Relaxed point defects in Zn2MgTeSe2 (Cmc21)

Each is one defect in a periodic cell, named by the atoms that it adds and removes. Nearby atoms may have rearranged, and its site needn't be the most stable one. Unless it was free, the lattice is the bulk crystal's, which may come from another functional.

One interstitial Zn atom (Mg8Se16Te8Zn17, charge +2), relaxed in r2SCAN+rVV10:
49
Lattice="0 -7.1944 6.7592 0 -7.1944 -6.7592 12.6123 0 0" pbc="T T T"
Zn 4.423 -7.354 -5.478
Se 4.088 -9.604 -4.297
Se 8.567 -9.634 -4.293
Te 12.594 -9.461 -4.258
Se 2.369 -6.121 -4.337
Se 10.405 -6.074 -4.313
Te 6.307 -5.877 -4.276
Mg 0.032 -4.985 -3.704
Mg 6.4 -8.629 -3.474
Zn 2.138 -8.396 -3.291
Zn 10.404 -8.328 -3.344
Zn 4.128 -4.655 -3.338
Zn 8.758 -4.632 -3.329
Se 4.088 -11.929 -0.915
Se 8.644 -11.877 -0.938
Se 2.201 -8.371 -0.878
Se 10.365 -8.324 -0.908
Te 0.014 -4.954 -0.923
Se 4.088 -4.833 -0.914
Se 8.504 -4.719 -0.924
Se 2.193 -1.165 -0.918
Se 10.319 -1.155 -0.936
Te 12.593 -12.119 -0.831
Te 6.291 -8.545 -0.766
Te 6.194 -1.279 -0.765
Mg 6.418 -12.873 -0.38
Mg 12.544 -2.258 -0.276
Mg 12.569 -9.408 -0.196
Mg 6.328 -5.847 -0.187
Zn 2.175 -13.239 -0.107
Zn 3.959 -2.616 -0.061
Zn 10.391 -13.301 -0.003
Zn 4.054 -9.656 0.034
Zn 8.548 -9.639 0.038
Zn 2.175 -6.093 -0.004
Zn 10.398 -6.047 -0.039
Zn 8.503 -2.457 0.034
Se 10.4 -6.053 2.419
Se 4.055 -9.625 2.485
Se 8.486 -9.625 2.496
Se 2.216 -6.03 2.451
Te 12.599 -9.459 2.563
Te 6.348 -5.813 2.58
Mg 6.256 -8.517 3.159
Mg 12.596 -4.963 3.152
Zn 2.196 -8.302 3.365
Zn 10.37 -8.304 3.371
Zn 4.089 -4.834 3.394
Zn 8.621 -4.699 3.371

Se in place of one Mg atom (Mg7Se17Te8Zn16, charge +2), loosely relaxed in r2SCAN+rVV10:
48
Lattice="0 -7.1944 6.7592 0 -7.1944 -6.7592 12.6123 0 0" pbc="T T T"
Se 4.055 -9.651 -4.292
Se 8.548 -9.655 -4.298
Te 12.608 -9.471 -4.279
Te 6.297 -5.898 -4.277
Se 2.412 -6.06 -4.237
Se 10.193 -6.066 -4.24
Mg 6.303 -8.601 -3.609
Se 12.611 -4.93 -3.635
Zn 2.21 -8.381 -3.365
Zn 10.392 -8.384 -3.368
Zn 8.392 -4.657 -3.331
Zn 4.213 -4.645 -3.328
Se 4.062 -11.94 -0.948
Se 8.546 -11.943 -0.947
Te 6.309 -8.533 -0.853
Se 2.199 -8.384 -0.915
Se 10.409 -8.388 -0.918
Te 12.61 -4.887 -0.947
Se 4.101 -4.732 -0.899
Se 8.511 -4.739 -0.901
Se 2.269 -1.126 -0.905
Se 10.338 -1.133 -0.909
Te 6.303 -1.355 -0.846
Te 12.607 -12.18 -0.721
Mg 6.303 -13.025 -0.3
Mg 12.61 -2.081 -0.277
Mg 12.609 -9.478 -0.231
Mg 6.304 -5.851 -0.2
Zn 2.325 -6.131 -0.064
Zn 10.286 -6.137 -0.06
Zn 2.275 -13.252 0.032
Zn 10.329 -13.259 0.031
Zn 4.103 -9.677 -0.034
Zn 8.512 -9.684 -0.026
Zn 4.102 -2.467 0.028
Zn 8.504 -2.475 0.021
Se 4.103 -9.63 2.43
Se 8.509 -9.639 2.435
Se 2.151 -6.055 2.393
Se 10.451 -6.063 2.398
Te 0.006 -9.431 2.633
Te 6.301 -5.839 2.557
Mg 6.307 -8.533 3.15
Mg 12.606 -4.949 3.268
Zn 4.045 -4.738 3.348
Zn 8.561 -4.741 3.348
Zn 2.388 -8.262 3.424
Zn 10.235 -8.279 3.42

Se in place of one Mg atom (Mg7Se17Te8Zn16, charge -2), relaxed in r2SCAN+rVV10:
48
Lattice="0 -7.1944 6.7592 0 -7.1944 -6.7592 12.6123 0 0" pbc="T T T"
Se 3.942 -6.354 -4.418
Se 1.494 -6.222 -4.385
Se 3.828 -9.771 -4.26
Te 12.28 -9.622 -4.296
Se 10.748 -5.991 -4.278
Se 8.269 -9.495 -4.201
Te 6.873 -5.717 -4.044
Mg 5.907 -8.336 -3.628
Zn 1.842 -8.474 -3.459
Zn 10.218 -8.188 -3.396
Zn 9.098 -4.561 -3.296
Zn 4.582 -4.434 -3.224
Te 12.429 -12.031 -0.995
Se 2.097 -8.361 -0.97
Te 12.563 -4.973 -0.995
Se 3.87 -11.974 -0.897
Se 10.271 -8.296 -0.904
Se 4.082 -4.711 -0.865
Se 2.102 -1.192 -0.941
Se 10.298 -1.069 -0.89
Se 8.342 -11.937 -0.828
Te 6.187 -8.505 -0.841
Se 8.591 -4.628 -0.848
Te 6.195 -1.257 -0.746
Mg 6.342 -5.776 -0.262
Mg 12.481 -2.329 -0.295
Mg 12.489 -9.378 -0.131
Zn 2.1 -6.056 -0.094
Zn 1.866 -13.316 -0.04
Zn 3.956 -9.672 -0.04
Zn 8.45 -9.642 0.029
Zn 10.437 -6.011 0.049
Zn 10.303 -13.185 0.087
Mg 6.048 -12.966 0.066
Zn 3.966 -2.451 0.056
Zn 8.47 -2.372 0.106
Se 2.159 -6.138 2.399
Se 4.088 -9.532 2.454
Se 8.531 -9.542 2.507
Se 10.21 -5.977 2.492
Te 6.253 -5.799 2.536
Te 12.499 -9.586 2.597
Mg 12.522 -5.079 3.009
Mg 6.302 -8.47 3.222
Zn 2.046 -8.404 3.35
Zn 10.427 -8.228 3.382
Zn 3.96 -4.821 3.406
Zn 8.409 -4.586 3.472

Se in place of one Mg atom (Mg7Se17Te8Zn16, charge -4), loosely relaxed in r2SCAN+rVV10:
48
Lattice="0 -7.1944 6.7592 0 -7.1944 -6.7592 12.6123 0 0" pbc="T T T"
Se 9.094 -6.271 -4.374
Se 8.636 -9.688 -4.273
Te 0.139 -9.553 -4.296
Se 11.542 -6.054 -4.307
Se 1.981 -5.994 -4.326
Se 4.196 -9.543 -4.233
Te 5.958 -5.796 -4.128
Mg 6.485 -8.487 -3.479
Zn 2.237 -8.244 -3.418
Zn 10.629 -8.216 -3.381
Zn 3.734 -4.639 -3.416
Zn 8.218 -4.453 -3.162
Te 0.306 -12.122 -1.337
Se 8.516 -12.024 -1.071
Se 10.421 -8.357 -0.974
Se 4.196 -11.891 -0.866
Se 2.151 -8.36 -0.929
Se 4.027 -4.674 -0.943
Se 2.303 -1.113 -0.887
Se 8.497 -4.675 -0.78
Te 6.338 -1.295 -0.809
Se 10.471 -0.948 -0.807
Te 6.438 -8.551 -0.745
Te 0.008 -4.911 -0.739
Mg 6.237 -5.863 -0.35
Mg 0.021 -2.184 -0.28
Mg 6.43 -12.971 -0.124
Mg 12.515 -9.614 -0.135
Zn 4.133 -9.521 -0.074
Zn 10.41 -6.139 -0.066
Zn 2.262 -13.193 0
Zn 2.224 -6.09 -0.036
Zn 10.805 -12.705 0.105
Zn 4.125 -2.434 0.062
Zn 8.65 -2.345 0.054
Zn 9.921 -10.47 0.66
Se 4.051 -9.577 2.441
Se 10.346 -6.129 2.409
Se 2.418 -6.044 2.412
Te 6.244 -5.809 2.438
Mg 0.062 -5.074 2.502
Te 0.056 -9.509 2.639
Se 8.5 -9.499 2.584
Mg 6.256 -8.469 3.148
Zn 8.507 -4.774 3.316
Zn 2.166 -8.272 3.39
Zn 4.138 -4.626 3.447
Zn 10.492 -8.336 3.515

Se in place of one Mg atom (Mg7Se17Te8Zn16, charge +1, atomic moments summing to 0.7 μB), relaxed in r2SCAN+rVV10:
48
Lattice="0 -7.1944 6.7592 0 -7.1944 -6.7592 12.6123 0 0" pbc="T T T"
Se 4.077 -9.652 -4.308
Se 8.535 -9.66 -4.312
Se 10.159 -6.164 -4.31
Se 2.294 -6.061 -4.265
Te 6.263 -5.874 -4.261
Te 0.024 -9.468 -4.226
Mg 6.305 -8.574 -3.624
Zn 10.4 -8.423 -3.354
Zn 2.255 -8.309 -3.384
Zn 4.082 -4.708 -3.387
Zn 8.414 -4.709 -3.375
Se 12.186 -4.681 -3.442
Se 4.078 -11.95 -0.943
Se 8.545 -11.95 -0.944
Te 6.327 -8.552 -0.856
Se 2.23 -8.389 -0.921
Se 10.417 -8.364 -0.905
Se 4.109 -4.752 -0.933
Se 8.528 -4.759 -0.933
Te 6.321 -1.363 -0.857
Se 10.368 -1.164 -0.929
Se 2.276 -1.147 -0.909
Te 0.019 -12.188 -0.759
Te 0.025 -4.887 -0.803
Mg 6.309 -13.035 -0.275
Mg 0.015 -9.485 -0.259
Mg 6.315 -5.857 -0.228
Mg 0.014 -2.107 -0.219
Zn 2.339 -6.139 -0.053
Zn 10.368 -13.28 -0.024
Zn 4.109 -9.69 -0.013
Zn 8.539 -9.687 -0.015
Zn 10.331 -6.096 -0.022
Zn 4.11 -2.495 0.006
Zn 8.527 -2.495 -0.003
Zn 2.295 -13.279 0.07
Se 8.561 -9.658 2.443
Se 4.11 -9.638 2.445
Se 2.189 -6.029 2.405
Se 10.406 -6.03 2.43
Te 6.295 -5.869 2.537
Te 0.047 -9.287 2.576
Mg 6.336 -8.573 3.136
Mg 12.605 -4.961 3.237
Zn 10.325 -8.277 3.388
Zn 2.389 -8.249 3.421
Zn 4.071 -4.719 3.359
Zn 8.522 -4.731 3.353

Se in place of one Mg atom (Mg7Se17Te8Zn16, charge -1, atomic moments summing to 0.6 μB), relaxed in r2SCAN+rVV10:
48
Lattice="0 -7.1944 6.7592 0 -7.1944 -6.7592 12.6123 0 0" pbc="T T T"
Se 2.553 -6.089 -4.393
Se 10.062 -6.077 -4.387
Se 4.079 -9.681 -4.269
Se 8.523 -9.674 -4.267
Te 12.605 -9.251 -4.155
Te 6.307 -5.839 -4.181
Se 0.005 -5.785 -4.126
Mg 6.298 -8.566 -3.616
Zn 2.296 -8.271 -3.331
Zn 10.307 -8.26 -3.337
Zn 4.14 -4.635 -3.328
Zn 8.47 -4.627 -3.318
Te 0.004 -12.123 -1.092
Se 4.108 -11.898 -0.912
Se 8.512 -11.895 -0.903
Se 2.209 -8.329 -0.879
Se 10.399 -8.326 -0.884
Se 4.072 -4.719 -0.886
Se 8.53 -4.718 -0.877
Se 2.23 -1.136 -0.914
Se 10.377 -1.134 -0.912
Te 6.299 -8.504 -0.843
Te 6.301 -1.315 -0.798
Te 12.611 -4.834 -0.503
Mg 6.309 -12.99 -0.192
Mg 12.608 -9.501 -0.167
Mg 6.3 -5.799 -0.233
Mg 12.608 -2.137 -0.158
Zn 2.189 -13.211 -0.08
Zn 10.436 -13.211 -0.073
Zn 4.074 -9.631 0.023
Zn 8.532 -9.624 0.02
Zn 2.215 -6.059 0.044
Zn 10.391 -6.057 0.044
Zn 4.059 -2.448 0.034
Zn 8.545 -2.445 0.036
Se 4.088 -9.594 2.484
Se 8.516 -9.591 2.483
Se 2.27 -6.104 2.506
Se 10.338 -6.097 2.506
Te 6.309 -5.855 2.536
Te 12.605 -9.704 2.603
Mg -0.001 -4.871 2.681
Mg 6.301 -8.529 3.189
Zn 2.117 -8.389 3.379
Zn 10.483 -8.381 3.382
Zn 4.091 -4.756 3.406
Zn 8.522 -4.747 3.416

Se in place of one Mg atom (Mg7Se17Te8Zn16, charge -3, atomic moments summing to 0.5 μB), loosely relaxed in r2SCAN+rVV10:
48
Lattice="0 -7.1944 6.7592 0 -7.1944 -6.7592 12.6123 0 0" pbc="T T T"
Se 11.082 -6.169 -4.462
Se 8.639 -6.316 -4.431
Se 8.739 -9.749 -4.268
Te 0.314 -9.617 -4.338
Se 1.846 -5.975 -4.299
Se 4.317 -9.488 -4.175
Te 5.708 -5.738 -4.005
Mg 6.661 -8.357 -3.484
Zn 10.754 -8.422 -3.535
Zn 2.36 -8.173 -3.401
Zn 3.488 -4.53 -3.315
Zn 8.011 -4.432 -3.157
Se 10.503 -8.291 -1.088
Se 8.714 -12.063 -1.003
Te 0.201 -12.036 -1.046
Te 0.035 -4.94 -1.027
Se 2.278 -8.295 -0.919
Se 3.996 -4.596 -0.863
Se 10.502 -1.219 -0.937
Se 2.322 -1.055 -0.901
Se 4.269 -11.915 -0.819
Se 8.471 -4.721 -0.81
Te 6.382 -1.226 -0.761
Te 6.517 -8.568 -0.741
Mg 6.198 -5.877 -0.338
Mg 0.138 -2.31 -0.331
Mg 0.028 -9.378 -0.161
Zn 10.716 -13.294 -0.117
Zn 4.202 -9.553 -0.052
Zn 10.498 -6.036 -0.133
Zn 2.155 -5.997 0.011
Zn 2.315 -13.171 0.07
Mg 6.576 -12.943 0.105
Zn 4.146 -2.352 0.131
Zn 8.593 -2.439 0.055
Zn 9.637 -10.177 0.352
Se 10.449 -6.15 2.357
Se 4.043 -9.535 2.462
Se 8.471 -9.535 2.531
Se 2.387 -5.962 2.461
Te 6.305 -5.789 2.48
Te 0.09 -9.542 2.574
Mg 0.074 -5.077 2.979
Mg 6.253 -8.448 3.192
Zn 8.619 -4.836 3.318
Zn 10.512 -8.414 3.364
Zn 2.169 -8.216 3.368
Zn 4.191 -4.586 3.481

Te in place of one Mg atom (Mg7Se16Te9Zn16, charge +2), loosely relaxed in r2SCAN+rVV10:
48
Lattice="0 -7.1944 6.7592 0 -7.1944 -6.7592 12.6123 0 0" pbc="T T T"
Se 4.08 -9.662 -4.291
Se 8.527 -9.666 -4.298
Se 2.528 -6.119 -4.278
Se 10.08 -6.128 -4.277
Te 6.3 -5.882 -4.269
Te 12.611 -9.449 -4.247
Te 12.608 -4.97 -3.817
Mg 6.305 -8.58 -3.602
Zn 2.243 -8.4 -3.354
Zn 10.362 -8.409 -3.354
Zn 4.233 -4.636 -3.314
Zn 8.375 -4.647 -3.315
Se 4.072 -11.933 -0.957
Se 8.534 -11.936 -0.956
Se 2.219 -8.382 -0.912
Se 10.389 -8.384 -0.913
Te -0.001 -4.921 -0.942
Se 4.099 -4.73 -0.893
Se 8.508 -4.738 -0.892
Se 2.26 -1.154 -0.907
Se 10.348 -1.158 -0.909
Te 6.309 -8.537 -0.847
Te 6.303 -1.343 -0.843
Te 12.608 -12.171 -0.652
Mg 6.302 -13.016 -0.288
Mg 12.61 -2.126 -0.257
Mg 12.61 -9.433 -0.246
Mg 6.301 -5.854 -0.201
Zn 2.319 -13.286 -0.001
Zn 10.286 -13.29 0
Zn 4.108 -9.682 -0.02
Zn 8.505 -9.689 -0.011
Zn 2.322 -6.129 -0.047
Zn 10.29 -6.131 -0.045
Zn 4.113 -2.466 0.031
Zn 8.495 -2.474 0.023
Se 4.093 -9.629 2.441
Se 8.519 -9.637 2.447
Se 2.163 -6.028 2.414
Se 10.442 -6.029 2.415
Te 0 -9.271 2.597
Te 6.301 -5.86 2.551
Mg 6.307 -8.547 3.153
Mg 12.608 -4.937 3.296
Zn 4.071 -4.739 3.344
Zn 8.535 -4.74 3.343
Zn 2.388 -8.242 3.428
Zn 10.225 -8.245 3.425

Te in place of one Mg atom (Mg7Se16Te9Zn16, charge +1, atomic moments summing to 0.6 μB), loosely relaxed in r2SCAN+rVV10:
48
Lattice="0 -7.1944 6.7592 0 -7.1944 -6.7592 12.6123 0 0" pbc="T T T"
Se 4.076 -9.651 -4.295
Se 8.533 -9.653 -4.297
Se 2.515 -6.105 -4.334
Se 10.087 -6.11 -4.34
Te 12.61 -9.371 -4.187
Te 6.302 -5.882 -4.232
Te 12.605 -4.979 -3.989
Mg 6.305 -8.585 -3.594
Zn 10.347 -8.351 -3.333
Zn 2.262 -8.35 -3.334
Zn 4.204 -4.653 -3.314
Zn 8.403 -4.661 -3.308
Te 12.61 -12.178 -0.862
Se 4.091 -11.937 -0.939
Se 8.514 -11.938 -0.938
Se 2.234 -8.36 -0.897
Se 10.374 -8.36 -0.896
Se 4.086 -4.755 -0.891
Se 8.519 -4.758 -0.885
Se 2.241 -1.173 -0.891
Se 10.367 -1.176 -0.897
Te 6.304 -8.545 -0.829
Te 6.304 -1.35 -0.831
Te 0 -4.919 -0.699
Mg 12.61 -9.46 -0.321
Mg 6.301 -13.032 -0.246
Mg 6.3 -5.849 -0.208
Mg 12.61 -2.19 -0.198
Zn 2.272 -13.27 -0.051
Zn 10.335 -13.273 -0.059
Zn 4.092 -9.685 -0.004
Zn 8.516 -9.686 -0.002
Zn 2.249 -6.094 0.002
Zn 10.362 -6.094 0.002
Zn 4.098 -2.488 0.015
Zn 8.51 -2.489 0.013
Se 4.097 -9.633 2.458
Se 8.513 -9.64 2.461
Te 0.001 -9.291 2.522
Se 2.222 -6.059 2.467
Se 10.385 -6.06 2.467
Te 6.303 -5.845 2.551
Mg 12.609 -4.928 3.102
Mg 6.306 -8.536 3.163
Zn 2.347 -8.285 3.449
Zn 10.27 -8.291 3.441
Zn 4.076 -4.719 3.371
Zn 8.531 -4.72 3.371

Te in place of one Zn atom (Mg8Se16Te9Zn15, charge +2), relaxed in r2SCAN+rVV10:
48
Lattice="0 -7.1944 6.7592 0 -7.1944 -6.7592 12.6123 0 0" pbc="T T T"
Se 4.062 -9.562 -4.338
Se 8.533 -9.637 -4.31
Se 10.342 -6.049 -4.262
Te 6.273 -5.841 -4.264
Te 12.601 -9.42 -4.148
Se 2.116 -5.957 -3.978
Mg 6.32 -8.542 -3.644
Mg 12.443 -4.879 -3.457
Zn 8.481 -4.703 -3.381
Zn 2.22 -8.354 -3.318
Zn 10.334 -8.316 -3.349
Zn 4.147 -4.672 -3.33
Se 4.273 -11.752 -1.06
Se 2.124 -1.446 -1.05
Te 12.588 -12.173 -0.914
Se 8.655 -11.909 -0.922
Te 6.361 -8.536 -0.875
Se 2.254 -8.354 -0.882
Se 10.384 -8.366 -0.909
Se 4.121 -4.77 -0.894
Se 8.544 -4.748 -0.934
Se 10.345 -1.178 -0.924
Te 6.286 -1.32 -0.844
Te 12.605 -4.992 -0.72
Mg 6.437 -13.012 -0.263
Mg 0.01 -9.359 -0.219
Mg 6.357 -5.845 -0.225
Mg 12.463 -2.319 -0.135
Te 2.353 -13.354 0.037
Zn 8.55 -9.66 0.048
Zn 4.153 -9.535 0.043
Zn 2.279 -6.082 0.014
Zn 10.324 -6.114 0.021
Zn 4.132 -2.508 -0.007
Zn 8.494 -2.5 0.002
Zn 10.304 -13.381 0.088
Se 4.103 -9.636 2.463
Se 8.525 -9.634 2.481
Te 12.562 -9.451 2.52
Se 2.288 -6.051 2.476
Se 10.367 -6.045 2.475
Te 6.349 -5.847 2.537
Mg 0.023 -4.976 2.903
Mg 6.318 -8.542 3.156
Zn 2.198 -8.357 3.229
Zn 4.144 -4.661 3.212
Zn 10.351 -8.298 3.382
Zn 8.552 -4.689 3.378

Te in place of one Zn atom (Mg8Se16Te9Zn15, charge +1, atomic moments summing to 0.6 μB), relaxed in r2SCAN+rVV10:
48
Lattice="0 -7.1944 6.7592 0 -7.1944 -6.7592 12.6123 0 0" pbc="T T T"
Se 4.039 -9.568 -4.344
Se 8.513 -9.622 -4.312
Se 10.311 -6.035 -4.304
Te 6.266 -5.828 -4.253
Te 12.588 -9.424 -4.172
Se 2.117 -5.968 -3.956
Mg 6.294 -8.536 -3.648
Mg 12.432 -4.864 -3.554
Zn 10.337 -8.292 -3.373
Zn 8.48 -4.691 -3.386
Zn 2.197 -8.356 -3.284
Zn 4.124 -4.689 -3.286
Se 4.335 -11.735 -1.081
Se 2.142 -1.481 -1.062
Se 8.629 -11.911 -0.931
Te 6.341 -8.517 -0.877
Se 2.199 -8.377 -0.851
Se 10.368 -8.34 -0.925
Se 4.13 -4.837 -0.861
Se 8.556 -4.733 -0.938
Se 10.316 -1.147 -0.928
Te 0.05 -12.192 -0.83
Te 12.602 -4.946 -0.798
Te 6.261 -1.333 -0.849
Mg 6.435 -13.01 -0.259
Mg 12.566 -9.474 -0.259
Mg 6.387 -5.846 -0.222
Mg 12.46 -2.269 -0.165
Zn 10.413 -13.286 0.01
Zn 8.539 -9.662 0.011
Zn 4.125 -9.54 0.045
Zn 2.213 -6.089 0.007
Zn 10.373 -6.086 0.004
Zn 4.1 -2.571 -0.028
Zn 8.488 -2.483 -0.002
Te 2.802 -13.56 0.194
Se 4.086 -9.648 2.471
Se 8.51 -9.62 2.46
Te 12.541 -9.412 2.499
Se 2.222 -6.031 2.469
Se 10.368 -6.018 2.458
Te 6.337 -5.841 2.53
Mg 6.301 -8.538 3.15
Mg 12.596 -4.959 3.142
Zn 2.185 -8.338 3.236
Zn 4.103 -4.677 3.2
Zn 10.337 -8.276 3.379
Zn 8.544 -4.682 3.379

Mg in place of one Se atom (Mg9Se15Te8Zn16, charge +2), relaxed in r2SCAN+rVV10:
48
Lattice="0 -7.1944 6.7592 0 -7.1944 -6.7592 12.6123 0 0" pbc="T T T"
Mg 3.471 -6.804 -4.748
Se 8.558 -9.651 -4.309
Se 4.037 -9.508 -4.28
Te 12.546 -9.453 -4.325
Se 10.456 -6.038 -4.295
Te 6.248 -5.864 -4.242
Mg 0.289 -5.165 -3.819
Mg 6.377 -8.601 -3.539
Zn 10.359 -8.299 -3.372
Zn 8.691 -4.659 -3.349
Zn 4.261 -4.476 -3.191
Zn 2.014 -8.674 -3.127
Te 0.013 -4.995 -1
Se 4.046 -11.924 -0.892
Se 8.546 -11.944 -0.927
Se 10.369 -8.345 -0.928
Se 8.527 -4.762 -0.928
Se 10.37 -1.165 -0.94
Se 2.22 -1.091 -0.886
Te 12.48 -12.038 -0.83
Te 6.305 -8.536 -0.798
Se 2.21 -8.35 -0.79
Se 4.068 -4.742 -0.831
Te 6.313 -1.338 -0.806
Mg 12.6 -2.285 -0.378
Mg 6.327 -13.003 -0.318
Zn 2.05 -13.144 -0.21
Mg 6.324 -5.837 -0.197
Mg 12.556 -9.354 -0.103
Zn 10.312 -13.327 0.027
Zn 4.107 -9.663 0.035
Zn 8.546 -9.684 -0.007
Zn 10.399 -6.074 -0.037
Zn 2.148 -6.022 0.028
Zn 8.55 -2.497 -0.005
Zn 4.087 -2.442 -0.03
Se 8.521 -9.645 2.446
Se 10.396 -6.094 2.425
Se 4.084 -9.564 2.488
Se 2.201 -5.989 2.481
Te 0.048 -9.551 2.628
Te 6.306 -5.789 2.569
Mg 12.56 -4.955 3.144
Mg 6.337 -8.507 3.177
Zn 10.394 -8.362 3.364
Zn 2.201 -8.267 3.379
Zn 4.075 -4.732 3.392
Zn 8.599 -4.722 3.376

Mg in place of one Se atom (Mg9Se15Te8Zn16, charge +4), loosely relaxed in r2SCAN+rVV10:
48
Lattice="0 -7.1944 6.7592 0 -7.1944 -6.7592 12.6123 0 0" pbc="T T T"
Mg 4.202 -7.108 -6.096
Te 6.156 -5.886 -4.431
Se 8.498 -9.56 -4.253
Se 4.072 -9.48 -4.284
Se 10.2 -6.045 -4.271
Te 12.528 -9.313 -4.181
Mg 6.347 -8.498 -3.431
Mg 12.13 -4.702 -3.433
Zn 8.467 -4.646 -3.337
Zn 10.291 -8.254 -3.245
Zn 2.109 -8.848 -3.052
Zn 4.494 -4.493 -3.09
Mg 6.509 -12.944 -0.854
Se 4.086 -11.979 -0.853
Se 8.701 -11.818 -0.886
Se 8.44 -4.725 -0.904
Se 10.312 -1.171 -0.885
Se 10.324 -8.276 -0.836
Se 4.094 -4.934 -0.785
Te 12.61 -4.921 -0.771
Te 6.248 -1.367 -0.811
Se 2.255 -1.169 -0.766
Te 12.506 -12.067 -0.704
Te 6.249 -8.585 -0.704
Se 2.196 -8.414 -0.726
Mg 12.537 -2.197 -0.187
Mg 12.504 -9.357 -0.12
Zn 10.317 -6.012 0.017
Mg 6.372 -5.921 -0.049
Zn 4.114 -2.711 0.006
Zn 10.318 -13.355 0.054
Zn 8.527 -9.608 0.105
Zn 2.118 -6.115 0.089
Zn 8.526 -2.497 0.088
Zn 4.062 -9.703 0.152
Se 8.458 -9.603 2.537
Se 10.308 -6.005 2.461
Se 3.988 -9.643 2.583
Te 12.548 -9.322 2.635
Se 2.139 -5.959 2.635
Te 6.332 -5.771 2.726
Mg 6.235 -8.515 3.125
Mg 12.421 -4.837 3.235
Zn 4.094 -4.657 3.334
Zn 10.273 -8.231 3.436
Zn 8.64 -4.572 3.44
Zn 2.169 -8.317 3.465
Zn 2.036 -5.986 5.45

Mg in place of one Se atom (Mg9Se15Te8Zn16, charge -2), relaxed in r2SCAN+rVV10:
48
Lattice="0 -7.1944 6.7592 0 -7.1944 -6.7592 12.6123 0 0" pbc="T T T"
Se 8.518 -9.672 -4.322
Te 12.47 -9.71 -4.306
Se 3.951 -9.366 -4.284
Mg 3.317 -6.588 -4.276
Se 10.55 -6.043 -4.296
Te 6.206 -5.817 -4.171
Mg 6.307 -8.55 -3.697
Mg 0.67 -5.282 -3.73
Zn 10.405 -8.343 -3.474
Zn 8.607 -4.829 -3.428
Zn 1.292 -7.807 -3.139
Zn 3.088 -4.212 -3.107
Se 2.248 -1.231 -1.056
Se 4.114 -11.893 -1.026
Se 10.449 -8.398 -0.974
Se 8.599 -4.777 -0.952
Se 8.551 -11.992 -0.915
Te 6.371 -8.538 -0.901
Te 0.036 -4.982 -0.912
Se 10.417 -1.183 -0.949
Te 0.073 -12.209 -0.816
Se 2.234 -8.37 -0.808
Se 4.144 -4.723 -0.772
Te 6.344 -1.319 -0.841
Mg 6.36 -5.837 -0.28
Mg 0.055 -2.292 -0.304
Mg 6.266 -12.994 -0.183
Mg 0.041 -9.504 -0.191
Zn 8.581 -9.691 -0.051
Zn 10.439 -13.29 0.009
Zn 4.132 -9.684 -0.011
Zn 2.249 -6.064 0.048
Zn 10.474 -6.111 -0.042
Zn 8.564 -2.496 -0.028
Zn 4.079 -2.441 0.052
Zn 2.359 -13.374 0.186
Se 8.55 -9.715 2.426
Se 4.233 -9.49 2.417
Se 10.353 -6.163 2.435
Se 2.253 -5.973 2.495
Te 6.314 -5.777 2.496
Te 0.052 -9.59 2.553
Mg 6.406 -8.471 3.156
Mg 12.57 -5.131 3.202
Zn 10.44 -8.445 3.336
Zn 2.286 -8.299 3.264
Zn 4.092 -4.507 3.322
Zn 8.555 -4.759 3.372

Mg in place of one Se atom (Mg9Se15Te8Zn16, charge +3, atomic moments summing to 0.3 μB), loosely relaxed in r2SCAN+rVV10:
48
Lattice="0 -7.1944 6.7592 0 -7.1944 -6.7592 12.6123 0 0" pbc="T T T"
Mg 4.033 -7.178 -5.532
Se 4.112 -9.592 -4.301
Se 8.576 -9.631 -4.287
Se 10.3 -6.068 -4.293
Te 6.287 -5.909 -4.311
Te 12.576 -9.359 -4.249
Mg 12.374 -4.841 -3.573
Mg 6.411 -8.622 -3.477
Zn 10.351 -8.296 -3.288
Zn 8.605 -4.639 -3.328
Zn 2.158 -8.675 -3.191
Zn 4.398 -4.538 -3.231
Se 4.07 -11.946 -0.885
Se 8.626 -11.869 -0.928
Se 10.353 -8.295 -0.869
Se 4.078 -4.865 -0.89
Te 12.609 -4.944 -0.86
Se 8.476 -4.722 -0.91
Se 2.229 -1.169 -0.873
Se 10.326 -1.156 -0.921
Te 12.494 -12.056 -0.791
Te 6.296 -8.558 -0.763
Se 2.223 -8.357 -0.835
Te 6.229 -1.307 -0.763
Mg 6.426 -12.92 -0.435
Zn 2.056 -13.183 -0.328
Mg 12.548 -2.229 -0.268
Mg 12.56 -9.344 -0.163
Mg 6.335 -5.877 -0.144
Zn 4.07 -2.638 -0.064
Zn 10.316 -13.325 0.024
Zn 4.088 -9.662 0.05
Zn 10.343 -6.024 0.005
Zn 8.513 -2.47 0.037
Zn 8.548 -9.64 0.053
Zn 2.152 -6.076 0.051
Se 4.048 -9.627 2.499
Se 8.489 -9.618 2.499
Se 2.201 -6.001 2.501
Se 10.395 -6.03 2.452
Te 12.606 -9.395 2.59
Te 6.338 -5.817 2.611
Mg 6.28 -8.521 3.19
Mg 12.571 -4.899 3.163
Zn 2.214 -8.281 3.393
Zn 10.337 -8.28 3.389
Zn 4.103 -4.796 3.386
Zn 8.61 -4.685 3.385
